Relaxed structures: Fm-3m BaF2(110) on I-42d CuGaSe2(101)

4 cells of BaF2(110) on 3 of CuGaSe2(101), with [1-11] along [1-3-1]; the film is strained by +0.5% and −3.6% in the plane and +1.3% along its normal. The learned potential PET-MAD placed the film on the substrate, for up to three pairs of terminations. DFT then relaxed up to 6 Å on each side of the interface, with the rest of the substrate held and the rest of the film rigid, and the same atoms of each slab alone.

The interface (36 Ba, 30 Cu, 72 F, 30 Ga and 60 Se atoms), relaxed in r2SCAN+rVV10:
228
Lattice="8.3915 6.1885 0 -8.3915 6.1885 0 0 0 57.6" pbc="T T F"
Se -1.78 1.667 6.82
Se -4.577 7.855 6.82
Se 1.018 7.855 6.82
Cu -0.081 0.382 7.51
Cu -2.878 6.571 7.51
Cu 2.717 6.571 7.51
Cu -0.322 2.949 8.105
Cu -3.119 9.137 8.105
Cu 2.475 9.137 8.105
Se -6.889 5.226 8.403
Se -1.294 5.226 8.403
Se 4.3 5.226 8.403
Ga -5.51 7.199 8.911
Ga 0.085 7.199 8.911
Ga 5.679 7.199 8.911
Se 1.42 2.841 9.656
Se -1.377 9.029 9.656
Se 4.217 9.029 9.656
Ga -2.793 4.752 10.253
Ga 2.802 4.752 10.253
Ga 0.004 10.941 10.253
Se -4.199 6.607 10.891
Se 1.395 6.607 10.891
Se 6.989 6.607 10.891
Cu -0.005 2.265 11.495
Cu -2.803 8.454 11.495
Cu 2.792 8.454 11.495
Se -1.377 4.126 12.118
Se 4.217 4.126 12.118
Se 1.42 10.314 12.118
Cu -5.594 5.989 12.742
Cu 0 5.989 12.742
Cu 5.594 5.989 12.742
Se 1.399 1.654 13.347
Se -1.399 7.842 13.347
Se 4.196 7.842 13.347
Ga -2.797 3.527 13.989
Ga 2.797 3.527 13.989
Ga 0 9.715 13.989
Se -4.217 5.39 14.613
Se 1.377 5.39 14.613
Se 6.971 5.39 14.613
Ga 0 1.065 15.237
Ga -2.797 7.253 15.237
Ga 2.797 7.253 15.237
Se -1.399 2.938 15.88
Se -4.196 9.126 15.88
Se 1.399 9.126 15.88
Cu -5.594 4.791 16.485
Cu 0 4.791 16.485
Cu 5.594 4.791 16.485
Se -6.971 6.654 17.108
Se -1.377 6.654 17.108
Se 4.217 6.654 17.108
Cu -2.797 2.329 17.732
Cu 2.797 2.329 17.732
Cu 0 8.518 17.732
Se -4.196 4.183 18.337
Se 1.399 4.183 18.337
Se -1.399 10.371 18.337
Ga -2.797 6.055 18.98
Ga 2.797 6.055 18.98
Ga 0 12.244 18.98
Se -1.42 1.73 19.604
Se -4.217 7.919 19.604
Se 1.377 7.919 19.604
Ga 0 3.593 20.227
Ga -2.797 9.782 20.227
Ga 2.797 9.782 20.227
Se -6.993 5.466 20.87
Se -1.399 5.466 20.87
Se 4.196 5.466 20.87
Cu -5.594 7.32 21.475
Cu 0 7.32 21.475
Cu 5.594 7.32 21.475
Se 1.42 2.994 22.099
Se -1.377 9.183 22.099
Se 4.217 9.183 22.099
Cu -2.797 4.858 22.722
Cu 2.797 4.858 22.722
Cu 0 11.046 22.722
Se -4.196 6.711 23.327
Se 1.399 6.711 23.327
Se 6.993 6.711 23.327
Ga 0 2.396 23.97
Ga -2.797 8.584 23.97
Ga 2.797 8.584 23.97
Se -1.42 4.259 24.594
Se 4.174 4.259 24.594
Se 1.377 10.447 24.594
Ga -5.594 6.122 25.218
Ga 0 6.122 25.218
Ga 5.594 6.122 25.218
Se 1.395 1.798 25.86
Se -1.395 7.99 25.856
Se 4.188 7.985 25.878
Cu 2.752 3.684 26.437
Cu -2.8 3.648 26.512
Cu -0.012 9.851 26.456
Se -4.19 5.523 27.084
Se 6.987 5.509 27.097
Se 1.439 5.559 27.102
Cu 0.073 1.086 27.726
Cu -2.749 7.33 27.719
Cu 2.861 7.407 27.825
Se -1.257 3.031 28.234
Se -4.177 9.205 28.205
Se 1.423 9.285 28.29
Ga 5.553 4.891 28.959
Ga -5.613 5.009 28.992
Ga 0.076 4.963 29.029
Ga -3.217 2.668 29.469
Se -1.408 6.765 29.612
Se -7.043 6.795 29.688
Se 4.156 6.745 29.754
Ga 2.779 2.534 30.039
Ga -0.153 8.785 30.019
Se -4.197 4.312 30.785
Se 1.404 4.269 30.872
Se -1.601 10.443 30.856
F -4.67 8.16 31.57
F 0.651 8.389 31.64
Ba -2.36 6.968 32.873
Ba 2.129 6.823 33.057
Ba -6.628 6.931 33.133
F -0.268 2.252 33.235
F 4.122 5.258 33.231
Ba 6.133 6.877 33.154
F 4.105 8.376 33.312
F -0.221 5.894 33.416
F -0.162 11.58 33.366
F -4.412 5.837 33.532
F -2.285 8.492 34.998
F 2.015 2.305 35.211
Ba -0.192 3.928 35.21
F 1.816 8.441 35.208
Ba -4.387 3.875 35.263
F 1.977 5.447 35.341
F -2.294 5.465 35.296
F -2.263 2.292 35.352
Ba 4.044 3.925 35.391
F -6.522 5.455 35.388
F 6.123 5.477 35.402
Ba -0.184 10.085 35.39
F -0.145 2.411 37.493
F -4.383 5.394 37.531
F -0.182 5.396 37.512
F 4.019 5.41 37.538
Ba -2.285 6.936 37.475
Ba -6.469 6.996 37.515
Ba 1.901 6.987 37.506
Ba 6.121 7.034 37.538
F -4.339 8.562 37.52
F -0.224 8.554 37.528
F 3.98 8.578 37.514
F -0.183 11.589 37.54
F -2.283 2.317 39.732
F 1.913 2.317 39.732
Ba -4.38 3.897 39.732
Ba -0.185 3.897 39.732
Ba 4.011 3.897 39.732
F -6.478 5.478 39.732
F -2.282 5.478 39.732
F 1.913 5.478 39.732
F 6.109 5.478 39.732
F -2.283 8.505 39.732
F 1.913 8.505 39.732
Ba -0.185 10.086 39.732
F -0.185 2.384 41.938
F -4.38 5.411 41.938
F -0.185 5.411 41.938
F 4.011 5.411 41.938
Ba -6.478 6.992 41.937
Ba -2.283 6.992 41.937
Ba 1.913 6.991 41.937
Ba 6.109 6.992 41.937
F -4.38 8.572 41.938
F -0.185 8.572 41.938
F 4.011 8.572 41.938
F -0.185 11.599 41.938
F -2.283 2.317 44.143
F 1.913 2.317 44.143
Ba -4.38 3.897 44.143
Ba -0.185 3.897 44.143
Ba 4.011 3.897 44.143
F -6.478 5.478 44.143
F -2.282 5.478 44.143
F 1.913 5.478 44.143
F 6.109 5.478 44.143
F -2.283 8.505 44.143
F 1.913 8.505 44.143
Ba -0.185 10.086 44.143
Ba -6.48 6.992 46.336
Ba -2.284 6.992 46.336
Ba 1.911 6.992 46.336
Ba 6.107 6.992 46.336
F -0.185 2.395 46.368
F -4.38 5.4 46.368
F -0.184 5.4 46.368
F 4.012 5.4 46.368
F -4.381 8.583 46.368
F -0.185 8.583 46.368
F 4.01 8.583 46.368
F -0.184 11.589 46.368
F -2.283 2.303 48.552
F 1.913 2.303 48.552
Ba -4.383 3.898 48.635
Ba -0.187 3.898 48.635
Ba 4.008 3.898 48.635
F -6.48 5.494 48.553
F -2.284 5.494 48.553
F 1.912 5.494 48.553
F 6.107 5.494 48.553
F -2.283 8.492 48.552
F 1.913 8.492 48.552
Ba -0.187 10.087 48.635
Ba -6.479 6.991 50.646
Ba -2.283 6.991 50.646
Ba 1.913 6.991 50.646
Ba 6.109 6.991 50.646
F -0.184 2.277 50.737
F -4.379 5.517 50.747
F -0.183 5.517 50.747
F 4.013 5.517 50.747
F -4.38 8.465 50.737
F -0.184 8.465 50.737
F 4.012 8.465 50.737
F -0.183 11.706 50.747

The strained slab of Fm-3m BaF2(110) alone (36 Ba and 72 F atoms), relaxed in r2SCAN+rVV10:
108
Lattice="8.3915 6.1885 0 -8.3915 6.1885 0 0 0 30.72" pbc="T T F"
F -0.195 2.285 6.569
F -4.391 5.504 6.565
F -0.196 5.504 6.566
F 4 5.504 6.565
Ba -6.489 6.989 6.647
Ba -2.293 6.99 6.648
Ba 1.902 6.989 6.647
Ba 6.099 6.989 6.647
F -4.391 8.475 6.569
F -0.195 8.474 6.568
F 4.001 8.474 6.57
F -0.195 11.693 6.564
F -2.293 2.297 8.745
F 1.903 2.297 8.746
Ba -4.392 3.895 8.67
Ba -0.196 3.896 8.67
Ba 4 3.896 8.67
F -6.489 5.495 8.745
F -2.293 5.495 8.746
F 1.903 5.495 8.745
F 6.099 5.495 8.745
F -2.293 8.486 8.746
F 1.902 8.486 8.745
Ba -0.196 10.084 8.669
F -0.195 2.394 10.934
F -4.391 5.399 10.934
F -0.195 5.398 10.934
F 4.001 5.399 10.934
F -4.391 8.583 10.934
F -0.195 8.582 10.934
F 4.001 8.583 10.934
F -0.195 11.587 10.934
Ba -6.489 6.991 10.965
Ba -2.294 6.991 10.966
Ba 1.902 6.991 10.965
Ba 6.098 6.991 10.966
F -2.292 2.316 13.158
F 1.903 2.316 13.158
Ba -4.39 3.897 13.158
Ba -0.195 3.897 13.158
Ba 4.001 3.897 13.158
F -6.488 5.477 13.158
F -2.292 5.477 13.158
F 1.904 5.477 13.158
F 6.099 5.477 13.158
F -2.292 8.505 13.158
F 1.903 8.505 13.158
Ba -0.194 10.085 13.158
F -0.194 2.383 15.363
F -4.39 5.411 15.363
F -0.194 5.411 15.363
F 4.001 5.411 15.363
Ba -6.488 6.991 15.363
Ba -2.292 6.991 15.363
Ba 1.903 6.991 15.363
Ba 6.099 6.991 15.363
F -4.39 8.572 15.363
F -0.194 8.572 15.363
F 4.002 8.572 15.363
F -0.194 11.599 15.363
F -2.292 2.316 17.568
F 1.903 2.316 17.568
Ba -4.39 3.897 17.568
Ba -0.195 3.897 17.568
Ba 4.001 3.897 17.568
F -6.488 5.477 17.568
F -2.292 5.477 17.568
F 1.904 5.477 17.568
F 6.099 5.477 17.568
F -2.292 8.505 17.568
F 1.903 8.505 17.568
Ba -0.194 10.085 17.568
F -0.195 2.394 19.794
F -4.389 5.4 19.794
F -0.194 5.4 19.794
F 4.002 5.4 19.794
Ba -6.49 6.991 19.762
Ba -2.294 6.991 19.762
Ba 1.902 6.991 19.762
Ba 6.098 6.991 19.762
F -4.391 8.583 19.794
F -0.195 8.583 19.794
F 4.001 8.583 19.794
F -0.194 11.588 19.794
F -2.293 2.303 21.978
F 1.903 2.303 21.978
F -6.49 5.493 21.978
F -2.294 5.493 21.978
F 1.902 5.493 21.978
F 6.098 5.493 21.978
F -2.293 8.492 21.978
F 1.903 8.492 21.978
Ba -4.393 3.898 22.06
Ba -0.197 3.898 22.06
Ba 3.999 3.898 22.06
Ba -0.197 10.086 22.06
Ba -6.488 6.991 24.072
Ba -2.292 6.991 24.072
Ba 1.903 6.991 24.072
Ba 6.099 6.991 24.072
F -0.194 2.277 24.162
F -4.389 5.517 24.172
F -0.193 5.517 24.172
F 4.003 5.517 24.172
F -4.389 8.465 24.162
F -0.194 8.465 24.162
F 4.002 8.465 24.162
F -0.193 11.705 24.172

The interface (36 Ba, 30 Cu, 72 F, 30 Ga and 60 Se atoms), relaxed in r2SCAN+rVV10:
228
Lattice="8.3915 6.1885 0 -8.3915 6.1885 0 0 0 57.6" pbc="T T F"
Se -6.977 5.305 6.974
Se -1.382 5.305 6.974
Se 4.212 5.305 6.974
Se 1.314 2.914 7.985
Se -1.483 9.103 7.985
Se 4.111 9.103 7.985
Ga -5.987 7.027 8.163
Ga -0.393 7.027 8.163
Ga 5.201 7.027 8.163
Ga -2.809 4.657 8.759
Ga 2.785 4.657 8.759
Ga -0.012 10.845 8.759
Se -4.11 6.612 9.538
Se 1.484 6.612 9.538
Se 7.079 6.612 9.538
Cu 0.112 2.336 9.979
Cu -2.685 8.524 9.979
Cu 2.91 8.524 9.979
Se -1.396 4.105 10.676
Se 4.198 4.105 10.676
Se 1.401 10.294 10.676
Cu -5.627 5.978 11.292
Cu -0.032 5.978 11.292
Cu 5.562 5.978 11.292
Se 1.394 1.666 11.91
Se -1.404 7.855 11.91
Se 4.191 7.855 11.91
Ga -2.797 3.527 12.551
Ga 2.797 3.527 12.551
Ga 0 9.715 12.551
Se -4.217 5.39 13.175
Se 1.377 5.39 13.175
Se 6.971 5.39 13.175
Ga 0 1.065 13.798
Ga -2.797 7.253 13.798
Ga 2.797 7.253 13.798
Se -1.399 2.938 14.441
Se -4.196 9.126 14.441
Se 1.399 9.126 14.441
Cu -5.594 4.791 15.046
Cu 0 4.791 15.046
Cu 5.594 4.791 15.046
Se -6.971 6.654 15.67
Se -1.377 6.654 15.67
Se 4.217 6.654 15.67
Cu -2.797 2.329 16.294
Cu 2.797 2.329 16.294
Cu 0 8.518 16.294
Se -4.196 4.183 16.898
Se 1.399 4.183 16.898
Se -1.399 10.371 16.898
Ga -2.797 6.055 17.541
Ga 2.797 6.055 17.541
Ga 0 12.244 17.541
Se -1.42 1.73 18.165
Se -4.217 7.919 18.165
Se 1.377 7.919 18.165
Ga 0 3.593 18.789
Ga -2.797 9.782 18.789
Ga 2.797 9.782 18.789
Se -6.993 5.466 19.432
Se -1.399 5.466 19.432
Se 4.196 5.466 19.432
Cu -5.594 7.32 20.036
Cu 0 7.32 20.036
Cu 5.594 7.32 20.036
Se 1.42 2.994 20.66
Se -1.377 9.183 20.66
Se 4.217 9.183 20.66
Cu -2.797 4.858 21.284
Cu 2.797 4.858 21.284
Cu 0 11.046 21.284
Se -4.196 6.711 21.888
Se 1.399 6.711 21.888
Se 6.993 6.711 21.888
Ga 0 2.396 22.531
Ga -2.797 8.584 22.531
Ga 2.797 8.584 22.531
Se -1.42 4.259 23.155
Se 4.174 4.259 23.155
Se 1.377 10.447 23.155
Ga -5.594 6.122 23.779
Ga 0 6.122 23.779
Ga 5.594 6.122 23.779
Se 1.399 1.806 24.422
Se -1.399 7.995 24.422
Se 4.196 7.995 24.422
Cu -2.797 3.66 25.026
Cu 2.797 3.66 25.026
Cu 0 9.848 25.026
Se -4.174 5.523 25.65
Se 1.42 5.523 25.65
Se 7.014 5.523 25.65
Cu -0.033 1.218 26.256
Cu -2.76 7.361 26.319
Cu 2.801 7.37 26.251
Se 1.453 9.252 26.829
Se -1.426 3.064 26.89
Se -4.185 9.226 26.852
Ga -5.581 4.931 27.538
Ga -0.017 4.917 27.523
Ga 5.632 4.88 27.525
Se -7.04 6.809 28.108
Se 4.218 6.766 28.063
Se -1.297 6.866 28.167
Ga 2.843 2.439 28.772
Ga -2.844 2.514 28.789
Ga 0.314 8.631 28.862
Se 1.419 4.325 29.423
Se -1.228 10.539 29.396
Se -4.254 4.374 29.458
Cu -3.17 6.515 29.493
Cu -0.34 0.519 29.712
Cu 2.58 6.495 29.684
Cu -2.808 9.113 30.174
Cu 0.031 3.018 30.744
Se -1.924 1.79 30.848
Se -4.579 7.898 30.798
Se 1.322 8.015 30.912
Cu 3.597 8.024 31.456
F -4.202 3.287 32.828
F 0.151 3.386 32.796
F 0.09 0.317 32.947
Ba -6.288 4.946 32.937
F 4.199 6.644 32.873
Ba -2.077 4.934 32.99
Ba 2.15 5.009 33.025
Ba 6.349 5.033 33.027
F -0.03 9.74 33.142
F -4.146 6.289 33.242
F 4.26 3.646 33.255
F -0.019 6.299 33.251
Ba 0.055 1.861 35.087
F -2.049 3.474 35.095
F -6.288 6.455 35.147
Ba 0.026 8.074 35.136
F 2.172 9.678 35.122
F 2.081 3.489 35.159
F -2.073 6.463 35.195
F 2.19 6.49 35.166
F 6.312 6.499 35.153
Ba -4.162 8.067 35.154
Ba 4.232 8.089 35.177
F -2.054 9.679 35.212
F 0.031 0.389 37.346
F 0.026 3.376 37.349
F -4.151 3.393 37.362
F 4.222 3.393 37.383
Ba -6.262 4.985 37.362
Ba -2.052 4.985 37.372
Ba 2.128 4.972 37.376
Ba 6.332 4.973 37.382
F -4.164 6.562 37.388
F 0.045 6.566 37.38
F 4.234 6.573 37.369
F 0.049 9.581 37.38
Ba 0.036 1.884 39.582
F -2.061 3.465 39.582
F 2.134 3.465 39.582
F -6.257 6.492 39.582
F -2.062 6.492 39.582
F 2.134 6.492 39.582
F 6.33 6.492 39.582
Ba -4.16 8.073 39.582
Ba 0.036 8.073 39.582
Ba 4.232 8.073 39.582
F -2.061 9.653 39.582
F 2.134 9.653 39.582
F 0.036 0.37 41.788
F -4.159 3.398 41.788
F 0.036 3.398 41.788
F 4.232 3.398 41.788
Ba -6.257 4.979 41.787
Ba -2.062 4.979 41.787
Ba 2.134 4.978 41.787
Ba 6.33 4.979 41.787
F -4.159 6.559 41.788
F 0.036 6.559 41.788
F 4.232 6.559 41.788
F 0.036 9.586 41.788
Ba 0.036 1.884 43.993
F -2.061 3.465 43.993
F 2.134 3.465 43.993
F -6.257 6.492 43.993
F -2.062 6.492 43.993
F 2.134 6.492 43.993
F 6.33 6.492 43.993
Ba -4.16 8.073 43.993
Ba 0.036 8.073 43.993
Ba 4.232 8.073 43.993
F -2.061 9.653 43.993
F 2.134 9.653 43.993
F 0.035 0.382 46.218
F -4.159 3.387 46.218
F 0.037 3.387 46.218
F 4.233 3.387 46.218
Ba -6.259 4.979 46.186
Ba -2.063 4.979 46.186
Ba 2.132 4.979 46.186
Ba 6.328 4.979 46.186
F -4.16 6.57 46.218
F 0.035 6.57 46.218
F 4.231 6.57 46.218
F 0.037 9.576 46.218
F -2.063 3.481 48.403
F 2.133 3.481 48.403
F -6.258 6.479 48.402
F -2.062 6.479 48.402
F 2.134 6.479 48.402
F 6.33 6.479 48.402
F -2.063 9.669 48.403
F 2.133 9.669 48.403
Ba 0.034 1.885 48.485
Ba -4.162 8.074 48.485
Ba 0.034 8.074 48.485
Ba 4.229 8.074 48.485
Ba -6.258 4.978 50.496
Ba -2.062 4.978 50.496
Ba 2.134 4.978 50.496
Ba 6.33 4.978 50.496
F 0.037 0.264 50.587
F -4.158 3.504 50.597
F 0.038 3.504 50.597
F 4.234 3.504 50.597
F -4.159 6.452 50.587
F 0.037 6.452 50.587
F 4.233 6.452 50.587
F 0.038 9.693 50.597
